Relaxed structures from a DFT study of an O vacancy near the interface of GeO2 on Ge(001)

They can include metastable forms and reference structures, such as a clean host or a free molecule. Learned potentials proposed many of the starting structures, and made any amorphous part.

A periodic cell (Ge124H6O62, charge -1, net moment 1 μB), relaxed in r2SCAN:
192
Lattice="11.3532 0 0 0 11.3532 0 0.4811 -0.3806 28.5721" pbc="T T T"
O 5.038 4.855 0.136
H 4.474 9.224 0.174
O 5.871 0.437 0.532
O 3.191 2.834 0.824
O 8.663 8.18 0.826
H 11.179 5.406 1.05
Ge 7.237 1.305 1.277
Ge 2.01 1.639 1.427
Ge 2.118 7.429 1.363
Ge 9.822 9.424 1.372
Ge 4.312 4.035 1.528
Ge 10.219 4.342 1.572
Ge 7.467 7.093 1.632
Ge 3.924 9.156 1.582
Ge 0.269 8.373 2.713
Ge 3.104 11.188 2.719
Ge 8.645 11.17 2.662
Ge 0.231 2.732 2.773
Ge 5.952 2.755 2.803
Ge 2.996 5.615 2.828
Ge 5.801 8.337 2.908
Ge 8.751 5.585 3.026
Ge 10.114 1.247 4.102
Ge 4.524 1.26 4.173
Ge 1.601 4.167 4.232
Ge 7.245 9.843 4.203
Ge 1.571 9.889 4.174
Ge 7.292 4.135 4.313
Ge 4.467 6.881 4.326
Ge 10.238 7.031 4.278
Ge 3.066 2.712 5.57
Ge 8.747 2.676 5.608
Ge 3.009 8.416 5.589
Ge 8.726 8.448 5.601
Ge 0.157 11.256 5.615
Ge 5.879 5.519 5.744
Ge 0.231 5.57 5.693
Ge 5.89 11.249 5.666
Ge 1.605 1.331 6.998
Ge 10.133 4.132 7.044
Ge 7.317 7.017 7.037
Ge 4.436 9.82 7.03
Ge 7.317 1.306 7.069
Ge 4.433 4.101 7.092
Ge 1.637 7.005 7.076
Ge 10.109 9.847 7.065
Ge 3.01 -0.097 8.413
Ge 8.712 5.581 8.432
Ge 8.709 -0.099 8.505
Ge 0.214 2.737 8.456
Ge 5.88 2.71 8.481
Ge 3.04 5.572 8.491
Ge 0.182 8.412 8.462
Ge 5.873 8.416 8.451
Ge 1.616 9.841 9.847
Ge 4.418 1.302 9.86
Ge 10.151 1.329 9.892
Ge 1.603 4.155 9.903
Ge 7.291 4.185 9.85
Ge 4.471 7.001 9.891
Ge 10.106 6.987 9.876
Ge 7.264 9.835 9.903
Ge 0.217 -0.117 11.284
Ge 5.798 -0.109 11.29
Ge 3.039 2.731 11.307
Ge 8.727 2.8 11.254
Ge 5.873 5.565 11.298
Ge 11.519 5.58 11.295
Ge 8.687 8.404 11.305
Ge 3.041 8.452 11.272
Ge 7.22 1.408 12.573
Ge 1.599 7.035 12.644
Ge 1.637 1.278 12.721
Ge 4.44 4.176 12.733
Ge 10.117 4.177 12.75
Ge 7.253 6.989 12.732
Ge 10.141 9.828 12.691
Ge 4.398 9.855 12.778
Ge 8.636 -0.015 13.894
Ge 5.872 2.746 14.132
Ge 11.574 2.701 14.089
Ge 2.975 5.628 14.073
Ge 5.797 8.389 14.149
Ge 11.589 8.406 14.137
Ge 8.693 5.619 14.166
Ge 3.002 -0.086 14.273
Ge 7.314 9.889 15.321
Ge 10.064 1.271 15.385
Ge 1.629 4.154 15.476
Ge 4.531 1.311 15.637
Ge 7.274 4.179 15.566
Ge 4.277 7.043 15.601
Ge 10.183 6.983 15.578
Ge 1.557 9.815 15.72
Ge 9.164 8.966 16.577
Ge 10.881 10.784 16.733
Ge 8.952 2.901 16.814
Ge 6.024 -0.171 16.889
Ge 3.335 3.081 16.89
Ge 11.363 5.284 16.901
Ge 5.646 5.482 16.851
Ge 2.963 8.449 17.242
O 10.134 4.09 17.346
O 4.474 4.307 17.523
H 6.922 0.672 17.791
O 6.461 6.489 18.074
H 0.612 5.659 18.233
O 8.408 8.886 18.189
O 2.471 2.486 18.317
O 10.719 0.169 18.354
O 8.445 2.174 18.354
Ge 4.683 9.793 18.358
O 2.076 7.51 18.53
O 3.87 11.094 19.236
O 10.68 7.546 19.313
O 6.636 3.892 19.494
O 5.558 8.809 19.54
Ge 6.339 7.254 19.656
Ge 9.178 8.405 19.681
O 1.062 9.818 19.688
Ge 8.14 3.032 19.841
Ge 0.959 8.073 19.769
Ge 11 10.83 19.928
Ge 2.482 2.975 19.995
O 9.489 4.061 20.214
O 0.985 3.806 20.311
O 3.724 4.158 20.269
O 7.931 7.437 20.407
Ge 5.394 4.436 20.634
O 9.681 9.842 20.56
O 5.462 6.172 20.71
Ge 3.816 0.249 20.904
O 11.338 0.82 20.949
O 2.668 1.564 20.994
O 7.912 1.941 21.183
O 5.436 0.8 21.27
Ge 10.884 4.006 21.257
O 1.317 7.623 21.412
O 10.825 5.593 21.936
O 3.298 10.312 21.92
Ge 6.411 1.972 22.106
O 5.795 3.615 22.127
O 5.426 8.413 22.411
Ge 11.172 1.208 22.645
O 10.769 2.907 22.607
Ge 0.477 6.772 22.704
Ge 4.257 9.445 23.13
O 9.899 0.203 23.23
Ge 6.135 6.972 23.404
O 3.47 2.703 23.59
O 1.201 0.968 23.689
O 6.762 1.56 23.745
O 10.656 7.707 23.657
H 3.788 3.594 23.799
O 1.649 6.147 23.813
O 4.496 6.07 23.773
O 3.02 8.607 24.048
O 4.841 10.788 24.133
Ge 3.144 6.897 24.435
O 7.793 10.428 24.539
Ge 6.36 0.089 24.605
Ge 2.159 2.134 24.58
Ge 9.309 -0.08 24.852
O 5.957 8.119 24.939
O 1.181 3.504 25.017
Ge 10.198 7.125 25.248
O 10.353 5.385 25.267
O 10.358 10.063 25.559
H 9.209 1.159 25.71
O 8.719 7.684 25.927
O 2.858 1.31 25.95
Ge 11.427 4.27 26.1
O 2.998 6.713 26.179
O 6.278 0.623 26.277
Ge 7.001 7.932 26.271
O 11.459 7.759 26.429
O 1.68 10.039 26.544
O 10.469 2.991 26.833
Ge 11.4 9.527 26.812
Ge 2.658 0.03 27.094
O 6.446 6.504 27.122
O 0.932 5.154 27.337
Ge 1.723 6.759 27.382
O 6.846 9.331 27.351
Ge 5.917 10.813 27.52
O 4.166 10.646 27.562
O 8.169 4.309 27.681
Ge 9.413 3.199 28.242
Ge 6.981 5.42 28.375
O 10.85 9.813 28.43
O 1.796 0.646 28.491
O 8.665 1.612 28.508

A periodic cell (Ge124H6O62, charge +1, net moment 1 μB), relaxed in r2SCAN:
192
Lattice="11.3532 0 0 0 11.3532 0 0.4811 -0.3806 28.5721" pbc="T T T"
O 5.038 4.835 0.061
H 4.397 9.166 0.053
O 5.886 0.417 0.549
O 3.173 2.831 0.776
O 8.64 8.195 0.806
H 11.122 5.438 1.059
Ge 7.225 1.33 1.274
Ge 2.013 7.514 1.336
Ge 1.97 1.653 1.367
Ge 9.762 9.452 1.386
Ge 4.297 4.037 1.451
Ge 3.892 9.185 1.477
Ge 10.168 4.358 1.562
Ge 7.434 7.094 1.581
Ge 0.19 2.737 2.733
Ge 2.942 5.63 2.708
Ge 0.18 8.403 2.731
Ge 3.049 11.191 2.668
Ge 8.601 11.199 2.668
Ge 5.913 2.772 2.781
Ge 5.747 8.341 2.84
Ge 8.696 5.595 3.011
Ge 4.486 1.257 4.124
Ge 10.086 1.261 4.084
Ge 1.559 4.19 4.165
Ge 7.187 9.847 4.163
Ge 1.541 9.898 4.154
Ge 7.243 4.145 4.293
Ge 4.395 6.901 4.251
Ge 10.184 7.019 4.273
Ge 3.026 2.726 5.52
Ge 8.707 2.684 5.591
Ge 2.969 8.421 5.572
Ge 8.67 8.454 5.578
Ge 0.12 11.26 5.597
Ge 5.845 11.252 5.641
Ge 5.802 5.529 5.696
Ge 0.198 5.566 5.673
Ge 1.571 1.343 6.961
Ge 7.278 1.306 7.041
Ge 10.097 4.133 7.022
Ge 7.256 7.019 6.998
Ge 4.399 9.824 7.007
Ge 10.065 9.848 7.037
Ge 4.388 4.102 7.06
Ge 1.599 7.005 7.054
Ge 2.974 -0.086 8.394
Ge 0.176 2.734 8.442
Ge 8.663 5.584 8.406
Ge 5.834 8.419 8.438
Ge 11.494 8.413 8.446
Ge 8.671 -0.099 8.491
Ge 5.843 2.713 8.46
Ge 3 5.568 8.478
Ge 4.386 1.305 9.842
Ge 7.254 4.184 9.832
Ge 1.578 9.846 9.823
Ge 10.115 1.326 9.875
Ge 1.568 4.149 9.887
Ge 4.436 6.999 9.871
Ge 10.063 6.988 9.852
Ge 7.231 9.834 9.887
Ge 8.69 2.796 11.249
Ge 5.768 -0.108 11.286
Ge 11.537 -0.117 11.279
Ge 3.007 2.728 11.307
Ge 5.841 5.567 11.293
Ge 11.482 5.577 11.282
Ge 8.654 8.403 11.304
Ge 3.008 8.453 11.261
Ge 7.192 1.401 12.574
Ge 1.571 7.027 12.627
Ge 1.612 1.267 12.715
Ge 4.415 4.171 12.728
Ge 10.088 4.173 12.737
Ge 7.222 6.988 12.727
Ge 10.118 9.823 12.684
Ge 4.37 9.852 12.767
Ge 8.614 -0.021 13.907
Ge 5.843 2.74 14.147
Ge 11.553 2.701 14.091
Ge 2.953 5.626 14.08
Ge 11.572 8.399 14.132
Ge 8.666 5.612 14.169
Ge 5.768 8.388 14.16
Ge 2.976 -0.096 14.283
Ge 7.288 9.886 15.332
Ge 10.051 1.268 15.385
Ge 1.606 4.151 15.477
Ge 4.499 1.303 15.65
Ge 7.251 4.174 15.571
Ge 4.248 7.045 15.613
Ge 10.16 6.984 15.562
Ge 1.541 9.793 15.725
Ge 9.145 8.96 16.587
Ge 10.869 10.778 16.737
Ge 8.944 2.902 16.826
Ge 6.006 -0.17 16.907
Ge 3.304 3.079 16.924
Ge 11.345 5.296 16.903
Ge 5.63 5.483 16.873
O 10.105 4.116 17.337
Ge 2.946 8.44 17.291
O 4.466 4.295 17.523
H 6.909 0.687 17.792
O 6.42 6.498 18.096
H 0.597 5.677 18.232
O 8.419 8.842 18.202
O 10.764 0.147 18.361
O 8.49 2.172 18.373
O 2.431 2.521 18.356
Ge 4.683 9.788 18.394
O 2.078 7.494 18.581
O 3.891 -0.252 19.267
O 10.691 7.517 19.389
O 6.725 3.918 19.521
O 5.554 8.804 19.576
Ge 6.339 7.249 19.691
Ge 9.188 8.394 19.707
Ge 0.971 8.046 19.84
O 1.079 9.789 19.759
Ge 8.219 3.039 19.866
Ge 11.021 10.816 19.943
Ge 2.521 2.978 20.046
O 3.816 4.109 20.269
O 9.58 4.052 20.253
O 1.073 3.856 20.449
O 7.935 7.434 20.433
O 9.678 9.851 20.558
Ge 5.469 4.418 20.664
O 5.493 6.156 20.76
Ge 3.865 0.255 20.936
O 11.363 0.824 20.944
O 2.699 1.553 21.027
O 7.984 1.925 21.186
O 5.487 0.805 21.29
Ge 10.936 3.991 21.349
O 1.343 7.581 21.482
O 3.367 10.311 21.958
Ge 6.492 1.957 22.119
O 10.86 5.546 22.111
O 5.883 3.604 22.158
O 5.457 8.363 22.431
Ge 11.243 1.165 22.652
O 10.79 2.851 22.666
Ge 0.545 6.742 22.803
Ge 4.337 9.449 23.153
O 10.051 0.073 23.26
Ge 6.186 6.96 23.437
O 3.536 2.732 23.56
O 1.294 0.95 23.675
O 6.894 1.526 23.744
H 3.882 3.597 23.825
O 10.778 7.697 23.816
O 4.58 6.081 23.945
O 1.737 6.158 23.926
O 3.115 8.637 24.121
O 4.971 10.773 24.143
Ge 3.215 6.939 24.531
Ge 6.495 0.065 24.612
Ge 2.25 2.119 24.551
O 7.919 10.388 24.593
Ge 9.464 -0.179 24.884
O 6.158 8.162 24.917
O 1.266 3.47 25.05
O 10.456 5.362 25.381
Ge 10.317 7.096 25.388
O 10.446 9.9 25.619
H 9.444 1.056 25.755
O 2.972 1.278 25.899
Ge 11.516 4.198 26.145
O 8.854 7.619 26.12
O 6.394 0.611 26.283
O 3.056 6.848 26.306
Ge 7.115 7.934 26.305
O 1.781 9.993 26.58
O 11.613 7.683 26.66
O 10.533 2.946 26.873
Ge 11.511 9.507 26.902
Ge 2.739 0.031 27.063
O 6.459 6.506 27.082
O 1.06 5.061 27.394
O 6.906 9.313 27.399
Ge 1.782 6.661 27.457
Ge 5.991 10.811 27.514
O 8.177 4.291 27.619
O 4.239 10.662 27.559
Ge 9.407 3.19 28.223
Ge 6.988 5.398 28.313
O 1.809 0.661 28.413
O 8.662 1.606 28.501
O 10.939 9.829 28.5

A periodic cell (Ge124H6O62, charge +1, net moment 1 μB), relaxed in r2SCAN:
192
Lattice="11.3532 0 0 0 11.3532 0 0.4811 -0.3806 28.5721" pbc="T T T"
O 4.951 4.848 0.08
H 4.431 9.112 0.129
O 6.244 11.139 0.323
O 3.139 2.769 0.786
O 8.638 8.155 0.757
H 11.132 5.285 0.954
Ge 7.251 1.057 1.134
Ge 2.139 7.337 1.423
Ge 9.834 9.348 1.353
Ge 1.969 1.591 1.454
Ge 4.291 3.956 1.474
Ge 10.177 4.253 1.544
Ge 7.435 7.052 1.525
Ge 3.912 9.099 1.563
Ge 5.924 2.581 2.656
Ge 0.252 8.281 2.708
Ge 3.061 11.12 2.716
Ge 8.67 11.09 2.658
Ge 0.198 2.684 2.786
Ge 3.017 5.516 2.847
Ge 5.793 8.274 2.87
Ge 8.694 5.523 2.951
Ge 4.499 1.19 4.144
Ge 10.1 1.189 4.108
Ge 7.247 4.019 4.206
Ge 1.572 4.114 4.238
Ge 10.182 6.953 4.248
Ge 1.541 9.811 4.169
Ge 7.233 9.779 4.18
Ge 4.469 6.828 4.316
Ge 8.71 2.625 5.578
Ge 3.045 2.652 5.558
Ge 2.995 8.356 5.583
Ge 8.699 8.386 5.589
Ge 0.141 11.193 5.614
Ge 5.871 11.19 5.643
Ge 5.87 5.424 5.697
Ge 0.188 5.519 5.683
Ge 1.584 1.277 6.996
Ge 10.094 4.08 7.032
Ge 7.292 6.945 7.016
Ge 4.413 9.774 7.022
Ge 7.286 1.26 7.052
Ge 4.41 4.049 7.077
Ge 1.603 6.957 7.064
Ge 10.08 9.791 7.058
Ge 0.182 2.692 8.448
Ge 8.689 5.536 8.434
Ge 5.849 8.362 8.436
Ge 2.991 11.215 8.417
Ge 5.854 2.666 8.476
Ge 3.011 5.526 8.477
Ge 0.159 8.37 8.461
Ge 8.681 11.214 8.493
Ge 1.587 9.807 9.849
Ge 4.389 1.272 9.869
Ge 10.114 1.294 9.892
Ge 1.571 4.119 9.899
Ge 7.258 4.148 9.853
Ge 4.438 6.963 9.884
Ge 10.083 6.951 9.88
Ge 7.233 9.802 9.896
Ge 5.774 -0.13 11.301
Ge 11.541 -0.141 11.284
Ge 3.007 2.709 11.318
Ge 8.695 2.773 11.264
Ge 5.84 5.536 11.302
Ge 11.501 5.551 11.306
Ge 3.016 8.42 11.273
Ge 8.66 8.378 11.302
Ge 7.176 1.408 12.605
Ge 1.6 1.258 12.729
Ge 1.58 7.014 12.665
Ge 7.226 6.966 12.731
Ge 10.106 9.812 12.692
Ge 4.402 4.165 12.755
Ge 10.087 4.157 12.759
Ge 4.369 9.829 12.782
Ge 8.603 -0.025 13.901
Ge 11.544 2.688 14.106
Ge 2.961 5.626 14.121
Ge 11.558 8.396 14.139
Ge 5.823 2.761 14.186
Ge 8.669 5.616 14.177
Ge 5.78 8.375 14.157
Ge 2.97 -0.108 14.273
Ge 7.283 9.885 15.335
Ge 10.014 1.27 15.396
Ge 1.585 4.153 15.502
Ge 7.24 4.226 15.617
Ge 10.154 6.989 15.589
Ge 4.468 1.292 15.663
Ge 4.27 7.074 15.66
Ge 1.515 9.809 15.723
Ge 9.128 8.971 16.602
Ge 10.862 10.81 16.75
Ge 8.888 2.9 16.827
Ge 5.997 -0.166 16.904
Ge 3.29 3.081 16.916
Ge 11.309 5.279 16.92
Ge 5.609 5.521 16.977
O 10.051 4.108 17.349
Ge 2.929 8.469 17.276
O 4.541 4.208 17.505
H 6.889 0.674 17.815
O 8.317 8.774 18.213
H 0.536 5.633 18.273
O 10.85 0.284 18.351
O 8.323 2.219 18.39
Ge 4.618 9.87 18.409
O 2.477 2.715 18.461
O 6.01 6.362 18.561
O 2.08 7.458 18.553
O 3.869 -0.123 19.286
O 10.645 7.575 19.354
O 1.125 9.791 19.629
Ge 0.951 8.058 19.749
Ge 9.211 8.536 19.692
O 5.472 8.937 19.709
O 6.954 4.2 19.761
Ge 6.386 7.478 19.816
Ge 8.311 3.058 19.907
Ge 11.152 10.908 19.895
Ge 2.707 3.302 20.078
O 9.857 3.808 20.106
O 3.988 4.515 20.255
O 9.747 10.002 20.479
O 1.298 4.161 20.629
O 7.958 7.672 20.569
Ge 5.617 4.576 20.81
Ge 3.897 0.454 20.919
O 11.667 0.804 20.971
O 2.988 1.922 21.1
O 8.003 2.031 21.289
Ge 11.062 4.006 21.335
O 5.86 6.348 21.321
O 5.558 0.772 21.388
O 1.24 7.635 21.424
O 10.678 5.566 21.994
O 3.212 10.582 21.961
Ge 6.496 2.007 22.186
O 5.836 3.643 22.259
O 5.299 8.693 22.47
O 10.93 2.864 22.641
Ge 11.375 1.174 22.659
Ge 11.673 6.806 22.668
Ge 5.635 7.089 23.028
O 10.11 0.114 23.164
Ge 4.063 9.715 23.193
O 4.284 6.192 23.643
O 10.534 7.734 23.649
O 1.376 0.973 23.741
O 3.576 2.747 23.735
O 6.763 1.635 23.846
O 1.506 6.21 23.803
O 2.935 8.705 24.05
H 4.039 3.496 24.128
O 6.91 7.16 24.194
O 7.835 10.463 24.333
O 4.846 10.822 24.281
Ge 2.919 6.992 24.444
Ge 6.429 0.111 24.633
Ge 9.37 -0.092 24.74
Ge 2.233 2.176 24.686
O 1.208 3.534 25.04
O 10.363 5.382 25.273
Ge 10.234 7.121 25.273
H 9.228 1.191 25.525
O 10.282 10.046 25.599
Ge 7.067 7.578 25.928
O 2.908 1.386 26.08
Ge 11.428 4.264 26.131
O 3.007 6.729 26.143
O 8.8 7.671 26.086
O 6.389 0.5 26.328
O 11.531 7.791 26.349
O 1.662 10.128 26.442
O 6.258 9.047 26.463
O 10.469 2.969 26.819
O 6.4 6.259 26.834
Ge 11.416 9.547 26.795
Ge 2.65 0.045 27.143
O 0.95 5.178 27.332
Ge 1.746 6.776 27.434
Ge 5.892 10.542 27.372
O 4.162 10.671 27.626
O 8.092 4.156 27.655
Ge 9.371 3.081 28.222
Ge 6.924 5.336 28.259
O 8.657 1.465 28.402
O 10.905 9.756 28.428
O 1.739 0.562 28.535

A periodic cell (Ge124H6O62, charge -2), relaxed in r2SCAN:
192
Lattice="11.3532 0 0 0 11.3532 0 0.4811 -0.3806 28.5721" pbc="T T T"
O 4.988 4.887 0.135
H 4.499 9.211 0.16
O 5.875 0.481 0.533
O 3.19 2.809 0.825
O 8.634 8.136 0.836
H 11.165 5.438 1.072
Ge 7.301 1.274 1.243
Ge 9.865 9.377 1.215
Ge 2.006 1.6 1.396
Ge 2.237 7.362 1.432
Ge 4.343 3.984 1.512
Ge 10.218 4.348 1.567
Ge 7.465 7.052 1.641
Ge 3.975 9.143 1.575
Ge 0.302 8.352 2.626
Ge 8.714 11.107 2.603
Ge 3.108 11.162 2.712
Ge 0.247 2.726 2.75
Ge 6.007 2.719 2.774
Ge 3.08 5.566 2.858
Ge 5.83 8.322 2.923
Ge 8.763 5.571 3.044
Ge 4.549 1.246 4.144
Ge 10.122 1.232 4.07
Ge 1.609 4.159 4.222
Ge 10.27 7.042 4.244
Ge 1.571 9.855 4.151
Ge 7.282 9.852 4.18
Ge 7.3 4.118 4.314
Ge 4.502 6.876 4.351
Ge 3.085 2.7 5.55
Ge 8.763 2.657 5.597
Ge 3.019 8.405 5.59
Ge 8.753 8.447 5.581
Ge 0.17 11.243 5.59
Ge 5.912 11.241 5.649
Ge 0.242 5.571 5.678
Ge 5.902 5.505 5.758
Ge 1.628 1.313 6.977
Ge 10.152 4.121 7.029
Ge 7.352 7.011 7.028
Ge 4.459 9.812 7.019
Ge 7.336 1.292 7.065
Ge 4.45 4.082 7.09
Ge 1.653 6.99 7.076
Ge 10.131 9.838 7.058
Ge 3.033 -0.106 8.407
Ge 0.237 2.723 8.441
Ge 8.737 5.569 8.429
Ge 5.899 8.406 8.442
Ge 8.729 -0.112 8.503
Ge 5.902 2.695 8.481
Ge 3.058 5.556 8.491
Ge 0.201 8.401 8.461
Ge 7.313 4.174 9.85
Ge 1.639 9.832 9.844
Ge 4.439 1.29 9.863
Ge 10.174 1.319 9.886
Ge 1.622 4.138 9.903
Ge 4.496 6.989 9.884
Ge 10.126 6.976 9.879
Ge 7.286 9.823 9.905
Ge 0.241 -0.125 11.284
Ge 5.82 -0.12 11.296
Ge 3.061 2.719 11.315
Ge 8.751 2.787 11.255
Ge 5.897 5.557 11.3
Ge 11.54 5.566 11.297
Ge 3.067 8.441 11.27
Ge 8.709 8.393 11.312
Ge 7.245 1.396 12.582
Ge 1.625 7.023 12.644
Ge 1.659 1.265 12.73
Ge 4.466 4.167 12.739
Ge 7.273 6.979 12.741
Ge 10.167 9.821 12.697
Ge 10.14 4.164 12.755
Ge 4.422 9.842 12.784
Ge 8.66 -0.027 13.909
Ge 0.243 2.689 14.101
Ge 5.899 2.74 14.143
Ge 3.003 5.621 14.081
Ge 0.268 8.401 14.14
Ge 8.717 5.608 14.172
Ge 5.817 8.378 14.165
Ge 3.025 -0.102 14.285
Ge 7.342 9.874 15.339
Ge 10.088 1.259 15.404
Ge 1.66 4.142 15.481
Ge 4.556 1.299 15.644
Ge 7.301 4.175 15.582
Ge 4.294 7.037 15.624
Ge 10.213 6.976 15.573
Ge 1.585 9.798 15.744
Ge 9.195 8.949 16.595
Ge 8.983 2.9 16.832
Ge 10.907 10.771 16.753
Ge 6.049 -0.18 16.903
Ge 3.36 3.065 16.905
Ge 11.399 5.286 16.9
Ge 5.672 5.481 16.871
O 10.168 4.095 17.337
Ge 2.987 8.44 17.293
O 4.507 4.289 17.523
H 6.952 0.675 17.79
O 6.457 6.513 18.086
H 0.647 5.681 18.227
O 8.454 8.839 18.206
O 2.496 2.473 18.326
O 10.747 0.15 18.369
O 8.486 2.197 18.379
Ge 4.714 9.796 18.393
O 2.11 7.514 18.588
O 3.909 -0.251 19.258
O 10.727 7.531 19.37
O 6.69 3.929 19.508
O 5.612 8.824 19.566
Ge 6.361 7.252 19.691
Ge 9.217 8.381 19.715
O 1.081 9.814 19.725
Ge 8.197 3.075 19.866
Ge 1.002 8.069 19.853
Ge 2.512 2.963 20.012
Ge 11.019 10.828 19.959
O 9.541 4.119 20.216
O 1.015 3.795 20.305
O 3.769 4.137 20.252
O 7.961 7.412 20.425
O 9.687 9.842 20.567
Ge 5.429 4.43 20.65
O 5.461 6.168 20.716
Ge 3.872 0.254 20.937
O 11.338 0.831 20.96
O 2.71 1.56 21.013
O 5.492 0.842 21.239
O 7.966 1.975 21.194
Ge 10.933 4.043 21.28
O 1.377 7.625 21.485
O 3.375 10.297 21.928
O 10.932 5.612 21.977
Ge 6.469 1.978 22.127
O 5.829 3.616 22.142
O 5.426 8.346 22.425
O 10.748 2.928 22.596
Ge 11.157 1.23 22.663
Ge 0.488 6.835 22.812
Ge 4.328 9.441 23.164
O 9.875 0.263 23.264
Ge 6.096 6.927 23.491
O 1.239 1.025 23.627
O 10.616 7.763 23.64
O 3.5 2.725 23.73
O 6.846 1.566 23.753
H 3.757 3.639 23.92
O 4.443 6.082 23.926
O 1.646 6.274 23.982
O 3.072 8.685 24.121
O 4.962 10.823 24.067
Ge 6.46 0.101 24.638
Ge 2.12 2.155 24.634
Ge 3.152 6.997 24.603
O 7.892 10.451 24.682
Ge 9.409 0.008 24.955
O 1.13 3.542 25.004
O 5.894 8.144 24.966
Ge 10.329 7.478 25.406
O 10.575 5.694 25.555
H 9.124 1.322 25.651
O 10.668 10.464 25.69
O 8.611 7.642 25.786
O 2.722 1.251 25.996
Ge 11.557 4.412 26.193
O 6.234 0.671 26.285
Ge 6.984 7.98 26.276
O 3.058 6.933 26.366
O 1.704 9.833 26.637
Ge 11.386 9.209 26.814
O 10.517 3.144 26.861
Ge 2.54 -0.086 27.09
O 6.406 6.574 27.18
O 1.303 4.979 27.446
O 6.783 9.372 27.366
Ge 5.865 10.86 27.523
O 4.123 10.715 27.636
O 8.105 4.289 27.686
Ge 1.951 6.621 27.681
O 0.619 7.729 27.881
Ge 9.414 3.244 28.224
O 10.563 9.862 28.286
Ge 6.948 5.433 28.366
O 1.734 0.579 28.521
O 8.708 1.637 28.498
